Relaxed point defects in Ag2MgSiTe4 (I-4)

Each is one defect in a periodic cell, named by the atoms that it adds and removes. Nearby atoms may have rearranged, and its site needn't be the most stable one. Unless it was free, the lattice is the bulk crystal's, which may come from another functional.

Te in place of one Ag atom (Ag11Mg6Si6Te25, charge +2, atomic moments summing to 0.6 μB), loosely relaxed in r2SCAN:
48
Lattice="-9.5737 3.1912 -6.1417 -3.1912 9.5737 6.1417 3.1912 9.5737 -6.1417" pbc="T T T"
Si -3.179 12.759 -9.171
Ag -6.384 15.944 -9.18
Ag -6.212 9.502 -9.03
Te -8.09 7.855 -7.71
Te -4.604 11.31 -7.668
Te -8.092 14.267 -7.698
Mg -6.385 6.344 -6.107
Ag -3.219 9.539 -6.052
Mg -6.364 12.783 -6.094
Mg -0.073 12.769 -6.084
Ag -9.546 16.004 -6.129
Ag -3.206 15.96 -6.144
Mg -6.342 19.116 -6.079
Te -7.902 4.619 -4.467
Te -4.929 8.072 -4.484
Te -7.846 11.009 -4.546
Te -1.486 11.013 -4.479
Te -4.887 14.511 -4.496
Te -7.847 17.428 -4.503
Te 1.408 7.926 -4.246
Ag -9.4 12.902 -3.198
Ag -3.342 19.059 -3.22
Si -6.382 9.571 -3.057
Si -6.364 15.969 -3.056
Ag -3.17 6.404 -3.043
Si -0.032 9.629 -2.956
Ag -3.196 12.784 -3.044
Te -1.667 1.874 -1.9
Te -11.123 10.993 -1.833
Te -4.91 4.704 -1.619
Te -7.868 8.083 -1.623
Te -1.481 8.104 -1.56
Te -4.932 11.065 -1.611
Te -7.815 14.507 -1.585
Te -1.435 14.491 -1.613
Te -4.945 17.482 -1.594
Te -0.462 18.779 -0.442
Mg -3.187 15.994 -0.067
Ag 0.002 6.378 -0.003
Mg -3.221 9.604 -0.004
Ag -6.326 12.811 0
Te -1.681 4.868 1.581
Te -4.662 7.838 1.594
Te -1.689 11.318 1.583
Te -8.111 11.371 1.565
Te -4.643 14.293 1.6
Si -3.211 6.312 2.977
Si -3.097 12.859 2.981

Te in place of one Mg atom (Ag12Mg5Si6Te25, charge +2), loosely relaxed in r2SCAN:
48
Lattice="-9.5737 3.1912 -6.1417 -3.1912 9.5737 6.1417 3.1912 9.5737 -6.1417" pbc="T T T"
Ag -6.444 9.481 -9.281
Te -4.563 11.12 -7.915
Te -8.204 14.394 -7.892
Te -8.111 7.84 -7.757
Te -6.415 12.751 -6.157
Mg -6.395 6.37 -6.143
Ag -3.144 9.557 -6.121
Te -7.843 17.414 -4.566
Te -7.872 4.645 -4.528
Te -4.882 8.091 -4.541
Te 1.487 8.108 -4.541
Te -1.469 11.063 -4.54
Te -8.001 10.92 -4.377
Te -4.79 14.591 -4.395
Si -6.332 3.224 -3.127
Ag -9.532 6.431 -3.13
Ag -3.19 6.366 -3.062
Si -0.054 9.516 -3.13
Si -6.312 9.521 -3.036
Ag -3.128 12.721 -3.017
Ag -9.662 12.826 -3.009
Si -6.442 16.002 -3.011
Te -1.456 1.702 -1.62
Te -4.935 4.674 -1.6
Te -7.862 8.107 -1.622
Te -1.475 8.096 -1.609
Te -11.323 11.055 -1.603
Te -4.921 11.075 -1.614
Te -7.856 14.457 -1.606
Te -1.474 14.48 -1.615
Te -4.892 17.445 -1.634
Ag -0.004 0.01 -0.002
Mg -3.17 3.192 -0.041
Ag -0.026 6.345 -0.037
Ag -6.367 6.422 -0.022
Mg -9.568 9.613 -0.013
Mg -3.208 9.58 -0.005
Ag -6.371 12.771 0.016
Ag -0.055 12.788 0.032
Mg -3.208 15.939 0.019
Te -1.721 4.915 1.611
Te -4.668 7.844 1.615
Te -8.069 11.288 1.619
Te -1.74 11.301 1.608
Te -4.683 14.229 1.629
Si -3.195 6.382 3.067
Ag -6.342 9.584 3.069
Si -3.208 12.762 3.066

Te in place of one Mg atom (Ag12Mg5Si6Te25, charge +1, atomic moments summing to 0.6 μB), loosely relaxed in r2SCAN:
48
Lattice="-9.5737 3.1912 -6.1417 -3.1912 9.5737 6.1417 3.1912 9.5737 -6.1417" pbc="T T T"
Ag -6.429 9.511 -9.333
Te -4.446 11.119 -8.03
Te -8.158 14.4 -7.915
Te -8.09 7.894 -7.747
Te -6.774 12.232 -6.592
Ag -9.575 3.241 -6.124
Mg -6.354 6.427 -6.143
Ag -9.554 9.529 -6.072
Ag -3.146 9.538 -6.139
Ag -3.244 15.854 -6.029
Te -7.823 17.403 -4.571
Te -7.826 4.682 -4.55
Te -4.896 8.146 -4.505
Te 1.46 8.151 -4.545
Te -1.528 11.088 -4.542
Te -5.023 14.401 -4.547
Te -8.068 10.935 -4.174
Si -6.256 3.266 -3.164
Ag -9.461 6.5 -3.139
Si -0.068 9.587 -3.134
Ag -3.255 12.819 -3.085
Si -0.027 15.936 -3.053
Si -6.362 15.959 -3.079
Ag -3.155 6.457 -3.029
Si -6.341 9.54 -2.96
Ag -9.694 12.913 -2.882
Te -1.447 1.736 -1.619
Te -4.898 4.725 -1.613
Te -1.404 8.116 -1.562
Te -11.358 11.034 -1.569
Te -4.85 11.041 -1.575
Te -1.494 14.439 -1.614
Te -7.808 14.516 -1.573
Te -4.873 17.447 -1.65
Te -7.804 8.059 -1.522
Mg -3.204 3.188 -0.04
Mg -3.182 9.541 0.048
Mg -9.556 9.603 -0.006
Ag -6.288 12.799 -0.024
Ag -0.02 12.769 0.024
Mg -3.19 15.958 0.001
Te -1.756 4.895 1.626
Te -4.693 7.809 1.627
Te -8.013 11.324 1.559
Te -1.733 11.32 1.633
Te -4.667 14.281 1.649
Ag -6.34 9.602 3.064
Si -3.191 12.809 3.08

Ag in place of one Te atom (Ag13Mg6Si6Te23, charge +1), relaxed in r2SCAN:
48
Lattice="-9.5737 3.1912 -6.1417 -3.1912 9.5737 6.1417 3.1912 9.5737 -6.1417" pbc="T T T"
Ag -6.3 9.468 -9.252
Si -3.201 12.736 -9.232
Ag -6.442 15.948 -9.203
Te -8.164 7.935 -7.75
Te -4.631 11.245 -7.752
Te -8.161 14.28 -7.718
Mg -6.329 12.803 -6.255
Ag -3.172 9.496 -6.177
Ag -9.561 9.72 -6.134
Mg -6.428 19.116 -6.105
Mg -6.567 6.479 -6.024
Te -1.39 10.947 -4.616
Te -7.81 17.282 -4.558
Te -7.923 4.627 -4.47
Te 1.524 8.043 -4.505
Te -4.905 8.12 -4.516
Te -7.796 11.188 -4.492
Ag -5.744 13.35 -3.418
Si 0.053 9.525 -3.075
Si -6.377 9.589 -3.105
Si -6.388 15.697 -3.123
Ag -3.208 6.346 -3.037
Ag -2.921 12.512 -2.952
Ag -9.617 12.83 -2.959
Ag -3.295 19.128 -3.015
Te -7.879 8.139 -1.663
Te -1.541 14.536 -1.695
Te -4.995 17.318 -1.692
Te -1.467 1.679 -1.638
Te -4.879 4.563 -1.608
Te -1.515 8.14 -1.634
Te -11.312 11.031 -1.607
Te -4.963 11.145 -1.63
Te -8.038 14.597 -1.471
Ag -5.908 6.742 -0.434
Mg -3.095 3.178 0.018
Mg -3.144 9.66 0.037
Ag -6.492 12.863 0
Ag -0.102 12.864 -0.038
Mg -3.244 16.001 -0.008
Ag -0.018 19.129 -0.003
Te -1.667 4.974 1.594
Te -4.672 7.934 1.639
Te -8.115 11.277 1.604
Te -4.689 14.235 1.597
Te -1.696 11.362 1.651
Si -3.185 6.399 3.03
Si -3.224 12.792 3.084

Ag in place of one Te atom (Ag13Mg6Si6Te23, charge +3), loosely relaxed in r2SCAN:
48
Lattice="-9.5737 3.1912 -6.1417 -3.1912 9.5737 6.1417 3.1912 9.5737 -6.1417" pbc="T T T"
Si -3.235 12.709 -9.273
Ag -6.475 15.906 -9.307
Ag -6.086 9.265 -9.109
Te -4.638 11.226 -7.771
Te -8.084 14.168 -7.778
Te -8.099 7.926 -7.721
Mg -7.427 11.428 -7.507
Ag -3.211 9.649 -6.078
Ag -9.443 9.87 -6.089
Mg -6.509 6.515 -5.913
Te -1.457 11.148 -4.64
Te -7.635 11.398 -4.6
Te -7.685 17.219 -4.618
Te -7.918 4.594 -4.545
Te -4.86 8.17 -4.471
Te 1.476 8.103 -4.39
Si -6.448 9.665 -3.193
Si -0.081 9.686 -3.137
Ag -9.659 12.709 -3.117
Ag -3.277 6.331 -2.962
Ag -3.205 19.183 -3.036
Ag -2.924 12.535 -2.765
Si -6.435 16.055 -2.801
Ag -5.462 13.769 -2.394
Te -7.899 8.139 -1.785
Te -1.509 8.159 -1.665
Te -1.432 14.539 -1.652
Te -1.408 1.688 -1.622
Te -4.97 4.542 -1.608
Te -11.326 11.049 -1.624
Te -4.992 11.104 -1.591
Te -8.063 14.53 -1.549
Te -4.894 17.509 -1.489
Ag -5.919 6.8 -0.518
Mg -3.06 3.259 -0.076
Mg -9.554 9.576 -0.058
Ag 0.014 12.74 -0.096
Ag -0.058 19.059 0.027
Mg -3.143 9.635 0.076
Ag -6.515 12.875 0.121
Mg -3.149 15.939 0.088
Te -1.616 5.024 1.513
Te -4.709 7.905 1.621
Te -8.105 11.245 1.603
Te -1.664 11.384 1.622
Te -4.688 14.264 1.662
Si -3.152 6.416 2.974
Si -3.194 12.786 3.075

Ag in place of one Te atom (Ag13Mg6Si6Te23, charge -1), relaxed in r2SCAN:
48
Lattice="-9.5737 3.1912 -6.1417 -3.1912 9.5737 6.1417 3.1912 9.5737 -6.1417" pbc="T T T"
Ag -6.515 9.586 -9.205
Ag -6.391 16.036 -9.03
Te -4.604 11.224 -7.842
Te -8.245 7.901 -7.722
Te -7.91 14.159 -7.543
Mg -6.464 19.076 -6.268
Mg -6.54 6.455 -6.048
Ag -9.558 9.778 -6.048
Ag -3.112 9.789 -5.966
Mg -5.59 12.845 -5.807
Ag -2.946 14.324 -5.675
Te 1.477 8.125 -4.55
Te -4.959 8.23 -4.567
Te -7.685 11.242 -4.59
Te -8.033 17.527 -4.556
Te -7.914 4.643 -4.453
Te -1.22 11.125 -4.466
Ag -4.943 14.719 -4.012
Ag -3.305 12.655 -3.491
Si -6.342 3.106 -3.17
Ag -3.103 6.592 -3.213
Ag -3.255 18.986 -3.195
Si -6.435 9.652 -3.052
Ag -9.566 12.825 -3.117
Si -0.082 15.93 -3.15
Si 0.171 9.624 -2.966
Si -6.573 16.08 -3.027
Te -4.79 4.652 -1.852
Te -1.494 1.63 -1.755
Te -11.354 11.057 -1.73
Te -4.897 11.165 -1.687
Te -1.582 14.441 -1.725
Te -1.462 8.21 -1.6
Te -7.689 8.081 -1.513
Te -8.051 14.608 -1.526
Te -5.05 17.566 -1.52
Mg -3.075 3.231 -0.116
Ag -0.025 12.759 -0.105
Ag -6.447 12.852 -0.091
Mg -3.245 16.022 -0.081
Mg -3.36 9.543 0.013
Ag -12.746 12.786 -0.034
Te -4.857 7.563 1.407
Te -8.11 11.236 1.453
Te -1.783 11.301 1.538
Te -1.646 4.943 1.612
Te -4.691 14.265 1.559
Si -3.228 12.773 3.019

Ag in place of one Te atom (Ag13Mg6Si6Te23, charge -3), relaxed in r2SCAN:
48
Lattice="-9.5737 3.1912 -6.1417 -3.1912 9.5737 6.1417 3.1912 9.5737 -6.1417" pbc="T T T"
Ag -6.717 9.697 -9.049
Ag -6.421 15.969 -9.034
Te -4.601 11.275 -7.858
Te -8.324 7.847 -7.601
Te -7.988 14.149 -7.613
Mg -6.407 6.477 -6.059
Mg -6.526 18.704 -6.112
Ag -3.091 9.815 -5.999
Ag -9.524 9.938 -5.992
Ag -2.86 14.477 -5.904
Mg -5.484 12.982 -5.833
Te -7.557 11.388 -4.721
Te 1.417 8.195 -4.563
Te -4.987 8.314 -4.589
Ag -5 15.295 -4.633
Te -7.835 4.657 -4.49
Te -1.384 11.257 -4.376
Te -8.272 17.532 -4.297
Ag -3.564 13.12 -3.606
Ag -3.168 6.641 -3.335
Si -6.294 3.055 -3.236
Ag -9.456 12.768 -3.181
Ag -3.244 18.946 -3.218
Si 0.034 9.669 -2.987
Si -6.572 16.044 -3.046
Si -6.627 9.664 -2.938
Te -4.604 4.504 -1.978
Te -4.802 11.246 -1.817
Te -1.474 1.552 -1.712
Te -11.161 10.959 -1.657
Te -1.522 14.473 -1.711
Te -1.535 8.172 -1.63
Te -7.975 14.531 -1.504
Te -5.026 17.536 -1.516
Te -7.952 7.262 -0.839
Mg -3.383 9.641 -0.069
Ag -6.361 12.723 -0.087
Ag -0.021 12.752 -0.056
Mg -3.217 16.008 -0.074
Mg -3.055 3.163 -0.031
Ag -12.626 12.711 -0.046
Te -4.721 7.586 1.425
Te -8.141 11.11 1.369
Te -1.562 4.95 1.616
Te -1.774 11.253 1.597
Te -4.655 14.233 1.571
Si -3.164 6.372 3.035
Si -3.229 12.733 3.064

Ag in place of one Te atom (Ag13Mg6Si6Te23, charge +2, atomic moments summing to 0.6 μB), loosely relaxed in r2SCAN:
48
Lattice="-9.5737 3.1912 -6.1417 -3.1912 9.5737 6.1417 3.1912 9.5737 -6.1417" pbc="T T T"
Si -3.229 12.723 -9.274
Ag -6.499 15.923 -9.24
Ag -6.017 9.282 -9.037
Te -8.126 7.972 -7.727
Te -4.624 11.298 -7.709
Te -8.121 14.155 -7.743
Mg -7.418 11.426 -7.496
Ag -9.542 15.969 -6.191
Ag -3.238 9.569 -6.1
Ag -9.47 9.891 -6.076
Mg -6.558 6.487 -5.96
Te -1.475 11.112 -4.665
Te -7.631 11.381 -4.571
Te -7.676 17.245 -4.59
Te -7.951 4.613 -4.501
Te -4.906 8.129 -4.485
Te 1.475 8.102 -4.373
Si -6.443 9.633 -3.172
Si -0.087 9.687 -3.138
Ag -9.61 12.785 -3.052
Ag -3.241 6.328 -3.014
Ag -3.249 19.204 -3.021
Si -6.316 15.894 -2.925
Ag -2.867 12.514 -2.77
Ag -5.499 13.588 -2.705
Te -7.901 8.138 -1.735
Te -1.533 8.165 -1.667
Te -1.415 1.711 -1.621
Te -4.941 4.564 -1.623
Te -11.305 11.072 -1.619
Te -4.975 11.071 -1.594
Te -1.426 14.542 -1.615
Te -8.068 14.608 -1.518
Te -4.907 17.477 -1.53
Ag -5.924 6.779 -0.467
Mg -3.073 3.261 -0.047
Mg -9.57 9.582 -0.018
Ag -6.504 12.905 -0.01
Ag -0.057 19.072 0.031
Mg -3.141 9.63 0.098
Mg -3.168 15.981 0.057
Te -1.625 5.031 1.548
Te -8.09 11.296 1.579
Te -1.668 11.392 1.632
Te -4.687 14.253 1.61
Te -4.704 7.914 1.654
Si -3.157 6.422 3.019
Si -3.202 12.811 3.065

Ag in place of one Te atom (Ag13Mg6Si6Te23, charge -2, atomic moments summing to 0.6 μB), relaxed in r2SCAN:
48
Lattice="-9.5737 3.1912 -6.1417 -3.1912 9.5737 6.1417 3.1912 9.5737 -6.1417" pbc="T T T"
Ag -6.712 9.723 -9.07
Ag -6.386 15.957 -8.94
Te -4.614 11.262 -7.822
Te -8.292 7.841 -7.637
Te -7.989 14.126 -7.542
Mg -6.424 6.404 -6.107
Mg -6.529 18.803 -6.144
Ag -9.554 9.834 -5.998
Ag -3.094 9.792 -5.973
Ag -2.859 14.571 -5.928
Mg -5.483 12.918 -5.745
Ag -4.995 15.375 -4.696
Te -4.954 8.206 -4.583
Te 1.4 8.218 -4.566
Te -7.607 11.265 -4.647
Te -7.846 4.653 -4.459
Te -8.287 17.582 -4.384
Te -1.407 11.242 -4.345
Ag -3.539 13.194 -3.604
Ag -3.092 6.585 -3.3
Si -6.307 3.057 -3.199
Ag -3.26 18.963 -3.198
Ag -9.495 12.747 -3.141
Si -6.596 16.117 -3.12
Si -6.486 9.586 -2.978
Si 0.045 9.672 -2.963
Te -4.595 4.484 -1.956
Te -4.818 11.203 -1.806
Te -1.475 1.554 -1.713
Te -11.228 10.973 -1.665
Te -1.574 14.474 -1.721
Te -1.506 8.162 -1.604
Te -7.931 14.534 -1.583
Te -5.062 17.54 -1.533
Te -7.785 7.578 -1.033
Ag -6.389 12.715 -0.094
Ag -0.061 12.753 -0.086
Mg -3.244 16.029 -0.072
Mg -3.058 3.132 -0.011
Mg -3.358 9.609 -0.039
Ag -12.643 12.741 -0.027
Te -4.75 7.589 1.435
Te -8.148 11.135 1.397
Te -4.653 14.211 1.543
Te -1.768 11.251 1.595
Te -1.582 4.904 1.658
Si -3.193 6.353 3.026
Si -3.23 12.725 3.056

Ag in place of one Mg atom (Ag13Mg5Si6Te24, charge -1), relaxed in r2SCAN:
48
Lattice="-9.5737 3.1912 -6.1417 -3.1912 9.5737 6.1417 3.1912 9.5737 -6.1417" pbc="T T T"
Ag -6.38 12.769 -12.263
Ag -6.373 9.571 -9.212
Si -3.203 12.72 -9.213
Ag -6.415 15.933 -9.196
Te -4.68 11.298 -7.772
Te -8.118 7.868 -7.75
Te -8.11 14.23 -7.749
Ag -3.221 9.59 -6.181
Ag -6.393 12.759 -6.151
Mg -6.378 6.382 -6.149
Ag -9.569 9.595 -6.107
Mg -0.025 12.766 -6.148
Ag -3.2 15.939 -6.102
Mg -6.38 19.124 -6.148
Te -7.843 4.656 -4.523
Te -4.918 8.115 -4.532
Te 1.464 8.114 -4.519
Te -7.848 11.046 -4.528
Te -1.496 11.031 -4.544
Te -4.919 14.466 -4.537
Te -7.849 17.406 -4.523
Ag -3.209 6.387 -3.069
Si -6.425 9.572 -3.085
Si 0.001 9.607 -3.066
Ag -9.555 12.747 -3.073
Ag -3.193 12.779 -3.091
Si -6.343 15.937 -3.093
Te -1.47 1.715 -1.614
Te -4.929 4.661 -1.626
Te -7.851 8.063 -1.611
Te -1.466 8.094 -1.626
Te -4.922 11.04 -1.631
Te -11.302 11.052 -1.607
Te -7.843 14.488 -1.624
Te -1.47 14.486 -1.615
Te -4.913 17.439 -1.609
Mg -3.189 9.579 -0.023
Ag -6.367 12.77 -0.016
Ag 0.01 12.756 -0.021
Mg -3.189 15.97 -0.003
Te -1.73 4.914 1.613
Te -4.656 7.854 1.612
Te -8.085 11.293 1.587
Te -1.715 11.3 1.615
Te -4.662 14.233 1.615
Si -3.193 6.383 3.071
Ag -6.388 9.573 3.066
Si -3.19 12.764 3.069

Mg in place of one Te atom (Ag12Mg7Si6Te23, charge +2), relaxed in r2SCAN:
48
Lattice="-9.5737 3.1912 -6.1417 -3.1912 9.5737 6.1417 3.1912 9.5737 -6.1417" pbc="T T T"
Ag -6.401 12.707 -12.234
Ag -6.51 15.899 -9.175
Ag -5.618 9.312 -8.671
Te -8.029 8.038 -7.724
Mg -7.547 11.33 -7.679
Te -8.192 14.144 -7.731
Te -4.701 11.652 -7.48
Ag -3.454 9.475 -6.4
Ag -9.54 16.015 -6.167
Mg -6.378 19.156 -6.112
Mg -6.536 6.443 -5.976
Te -1.603 11.043 -4.776
Te -7.649 11.242 -4.596
Te -7.942 4.641 -4.464
Te -4.871 8.094 -4.496
Te -7.709 17.31 -4.518
Te 1.423 8.155 -4.392
Mg -6.079 13.203 -3.29
Si -0.151 9.75 -3.191
Si -6.404 3.207 -3.076
Ag -3.141 6.339 -3.053
Si -6.382 9.555 -3.123
Si -6.201 15.795 -3.105
Ag -9.506 12.807 -2.975
Ag -3.21 19.236 -2.946
Ag -2.796 12.516 -2.811
Te -7.883 8.126 -1.679
Te -1.577 8.236 -1.67
Te -1.377 1.773 -1.567
Te -4.859 4.633 -1.647
Te -11.273 11.085 -1.594
Te -4.954 11.143 -1.623
Te -1.43 14.556 -1.61
Te -4.909 17.42 -1.603
Te -7.935 14.639 -1.479
Ag -5.905 6.769 -0.401
Ag -0.044 6.595 -0.067
Mg -3.12 3.254 0.01
Ag -6.49 12.843 0.035
Mg -3.18 16.004 0.037
Mg -3.129 9.688 0.162
Te -1.631 5.01 1.598
Te -4.64 14.234 1.601
Te -4.682 7.951 1.691
Te -8.114 11.29 1.663
Te -1.615 11.409 1.7
Si -3.143 6.442 3.049
Si -3.153 12.849 3.103

Mg in place of one Te atom (Ag12Mg7Si6Te23, charge +4), relaxed in r2SCAN:
48
Lattice="-9.5737 3.1912 -6.1417 -3.1912 9.5737 6.1417 3.1912 9.5737 -6.1417" pbc="T T T"
Ag -6.209 9.411 -9.182
Si -3.188 12.738 -9.227
Te -4.571 11.168 -7.769
Te -8.065 14.205 -7.781
Te -8.096 7.949 -7.73
Mg -7.369 11.493 -7.462
Ag -9.521 15.963 -6.203
Ag -3.191 9.54 -6.09
Mg -6.631 6.547 -5.843
Te -1.421 11.091 -4.701
Te -7.947 4.57 -4.48
Te -7.701 11.294 -4.537
Te -7.756 17.304 -4.549
Te -4.862 8.127 -4.446
Te 1.518 8.104 -4.411
Si -0.039 9.686 -3.155
Ag -9.614 6.372 -3.122
Si -6.376 9.614 -3.094
Mg -6.254 13.262 -3.118
Ag -3.19 6.317 -2.988
Ag -9.602 12.861 -2.981
Ag -3.225 19.19 -3.026
Si -6.393 15.998 -2.896
Ag -2.749 12.446 -2.736
Te -7.883 8.141 -1.699
Te -1.519 8.222 -1.677
Te -1.404 1.699 -1.633
Te -4.921 4.586 -1.589
Te -11.282 11.089 -1.616
Te -4.95 11.194 -1.608
Te -1.391 14.541 -1.631
Te -4.866 17.455 -1.54
Te -8.042 14.661 -1.4
Ag -5.925 6.78 -0.433
Mg -3.024 3.276 -0.054
Ag 0.028 6.615 -0.077
Mg -9.576 9.615 0.015
Ag -6.488 12.885 0.034
Ag -0.036 19.088 0
Mg -3.132 9.656 0.13
Mg -3.128 15.931 0.08
Te -1.589 5.029 1.56
Te -8.074 11.292 1.616
Te -1.633 11.406 1.638
Te -4.672 14.25 1.63
Te -4.69 7.922 1.661
Si -3.129 6.436 3.016
Si -3.197 12.802 3.074

Mg in place of one Te atom (Ag12Mg7Si6Te23, charge -2), relaxed in r2SCAN:
48
Lattice="-9.5737 3.1912 -6.1417 -3.1912 9.5737 6.1417 3.1912 9.5737 -6.1417" pbc="T T T"
Ag -6.439 15.84 -9.212
Ag -6.593 9.791 -8.911
Te -4.706 11.544 -7.672
Te -8.111 14.192 -7.695
Te -8.365 7.892 -7.618
Te -5.035 16.439 -6.754
Ag -3.149 9.753 -6.233
Mg -6.425 6.513 -6.132
Mg -6.568 18.626 -6.058
Ag -9.506 10.059 -5.972
Ag -2.976 14.258 -5.905
Mg -5.701 13.645 -5.636
Te -7.444 11.442 -4.762
Te -4.928 8.287 -4.659
Te -7.805 4.655 -4.554
Te 1.431 8.149 -4.541
Te -1.445 11.163 -4.522
Te -8.305 17.475 -4.246
Mg -4.092 15.876 -4.074
Ag -3.484 13.159 -3.528
Ag -3.134 6.602 -3.384
Si -6.707 15.722 -3.268
Si -6.334 3.064 -3.194
Ag -9.463 12.617 -3.201
Ag -3.207 18.977 -3.237
Si -0.03 9.643 -3.056
Si -6.566 9.667 -3.021
Te -4.632 4.533 -1.978
Te -4.82 11.29 -1.857
Te -1.473 1.555 -1.697
Te -1.57 8.165 -1.65
Te -1.507 14.489 -1.712
Te -5.025 17.327 -1.724
Te -11.14 10.906 -1.619
Te -8.053 14.423 -1.516
Mg -3.329 9.746 -0.133
Ag -6.431 12.658 -0.07
Mg -3.062 3.175 -0.045
Ag -12.648 12.683 -0.043
Ag -0.071 12.738 -0.028
Mg -3.215 15.995 -0.038
Te -4.635 7.646 1.421
Te -8.201 11.062 1.413
Te -4.681 14.182 1.531
Te -1.526 4.976 1.588
Te -1.758 11.229 1.636
Si -3.12 6.356 3.042
Si -3.236 12.733 3.062

Mg in place of one Te atom (Ag12Mg7Si6Te23, charge -4), relaxed in r2SCAN:
48
Lattice="-9.5737 3.1912 -6.1417 -3.1912 9.5737 6.1417 3.1912 9.5737 -6.1417" pbc="T T T"
Ag -6.557 9.821 -8.969
Ag -6.295 15.782 -8.656
Te -8.268 7.9 -7.689
Te -4.707 11.596 -7.738
Te -8.041 14.157 -7.2
Ag -3.113 9.759 -6.449
Mg -6.319 6.414 -6.281
Ag -3.423 14.26 -6.031
Mg -6.501 18.791 -5.984
Mg -5.907 13.305 -5.394
Te -4.806 8.204 -4.824
Te -7.593 11.099 -4.775
Te -1.508 11.111 -4.56
Te -7.804 4.81 -4.479
Te 1.486 8.237 -4.506
Te -8.297 17.523 -4.368
Mg -4.301 15.885 -4.008
Si -6.9 15.407 -3.935
Ag -3.536 13.067 -3.629
Ag -3.078 6.597 -3.372
Si -6.303 3.198 -3.164
Ag -9.507 12.457 -3.222
Si -6.495 9.39 -3.103
Si 0.047 15.905 -3.068
Si 0.078 9.796 -2.945
Te -4.865 11.16 -1.906
Te -4.662 4.662 -1.843
Te -8.024 14.371 -1.804
Te -1.639 14.492 -1.774
Te -4.795 17.489 -1.717
Te -1.432 1.691 -1.64
Te -1.52 8.169 -1.636
Te -11.197 10.928 -1.575
Te -7.818 7.397 -0.571
Ag -6.416 12.718 -0.189
Mg -3.344 9.668 -0.144
Mg -3.144 3.197 0.035
Ag -12.607 12.786 0.014
Ag -0.23 12.866 -0.044
Mg -3.152 16.145 -0.037
Ag -0.132 6.543 0.153
Te -4.622 7.636 1.463
Te -8.136 11.219 1.479
Te -4.643 14.227 1.471
Te -1.801 11.222 1.614
Te -1.554 4.783 1.806
Ag -6.243 9.532 2.993
Si -3.216 12.779 3.023

Mg in place of one Te atom (Ag12Mg7Si6Te23, charge +3, atomic moments summing to 0.6 μB), relaxed in r2SCAN:
48
Lattice="-9.5737 3.1912 -6.1417 -3.1912 9.5737 6.1417 3.1912 9.5737 -6.1417" pbc="T T T"
Si -3.203 12.732 -9.241
Ag -6.444 15.949 -9.234
Ag -6.16 9.421 -9.145
Te -8.092 14.184 -7.752
Te -8.099 7.971 -7.719
Te -4.578 11.233 -7.714
Mg -7.371 11.484 -7.469
Ag -9.527 15.974 -6.193
Ag -3.189 9.507 -6.113
Mg -6.612 6.503 -5.887
Te -1.437 11.083 -4.697
Te -7.749 17.319 -4.558
Te -7.957 4.588 -4.466
Te -4.878 8.117 -4.466
Te -7.687 11.282 -4.535
Te 1.499 8.101 -4.4
Si -6.373 9.596 -3.096
Si -0.052 9.688 -3.145
Mg -6.209 13.26 -3.149
Ag -3.205 6.315 -2.994
Ag -9.579 12.872 -2.965
Si -6.329 15.918 -2.997
Ag -3.233 19.2 -3.017
Ag -2.759 12.46 -2.746
Te -7.875 8.142 -1.682
Te -1.544 8.221 -1.672
Te -1.404 1.712 -1.616
Te -4.923 4.575 -1.599
Te -11.277 11.086 -1.613
Te -4.947 11.181 -1.608
Te -1.402 14.546 -1.621
Te -4.878 17.434 -1.58
Te -8.02 14.676 -1.423
Ag -5.911 6.769 -0.427
Ag 0.014 6.628 -0.064
Mg -3.043 3.272 -0.039
Mg -9.572 9.606 0.016
Ag -6.483 12.902 0.017
Ag -0.036 19.083 0.01
Mg -3.128 9.666 0.141
Mg -3.15 15.96 0.053
Te -1.6 5.028 1.57
Te -8.073 11.302 1.606
Te -4.666 14.258 1.626
Te -4.682 7.927 1.665
Te -1.638 11.415 1.657
Si -3.132 6.435 3.027
Si -3.195 12.816 3.086

Mg in place of one Te atom (Ag12Mg7Si6Te23, charge -1, atomic moments summing to 0.5 μB), loosely relaxed in r2SCAN:
48
Lattice="-9.5737 3.1912 -6.1417 -3.1912 9.5737 6.1417 3.1912 9.5737 -6.1417" pbc="T T T"
Ag -6.401 15.85 -9.163
Ag -6.572 9.807 -8.92
Te -8.343 7.886 -7.657
Te -4.69 11.536 -7.665
Te -8.097 14.2 -7.654
Te -4.903 16.6 -6.833
Ag -3.074 9.769 -6.257
Mg -6.474 6.455 -6.164
Mg -6.574 18.649 -6.052
Ag -9.556 9.932 -6.021
Ag -3.084 14.291 -5.972
Mg -5.741 13.66 -5.648
Te -7.552 11.436 -4.797
Te -4.902 8.238 -4.706
Te -7.818 4.639 -4.532
Te 1.427 8.153 -4.528
Te -1.459 11.157 -4.459
Te -8.31 17.484 -4.256
Mg -4.095 15.929 -4.11
Ag -3.434 13.206 -3.543
Ag -3.137 6.566 -3.321
Si -6.715 15.739 -3.291
Si -6.322 3.063 -3.19
Si -6.344 9.795 -3.245
Ag -3.199 18.967 -3.207
Ag -9.525 12.653 -3.148
Si -0.014 9.629 -3.021
Te -4.627 4.521 -1.958
Te -4.815 11.296 -1.84
Te -1.478 1.55 -1.677
Te -1.516 14.485 -1.696
Te -5.048 17.303 -1.719
Te -1.573 8.16 -1.636
Te -11.159 10.904 -1.603
Te -8.026 14.418 -1.534
Mg -3.337 9.703 -0.1
Mg -3.08 3.153 -0.019
Ag -6.453 12.644 -0.043
Ag -12.659 12.677 -0.032
Ag -0.082 12.738 -0.012
Mg -3.218 15.991 -0.019
Te -4.644 7.633 1.44
Te -8.194 11.048 1.442
Te -4.693 14.173 1.527
Te -1.544 4.932 1.625
Te -1.783 11.231 1.63
Si -3.125 6.346 3.055
Si -3.259 12.724 3.065
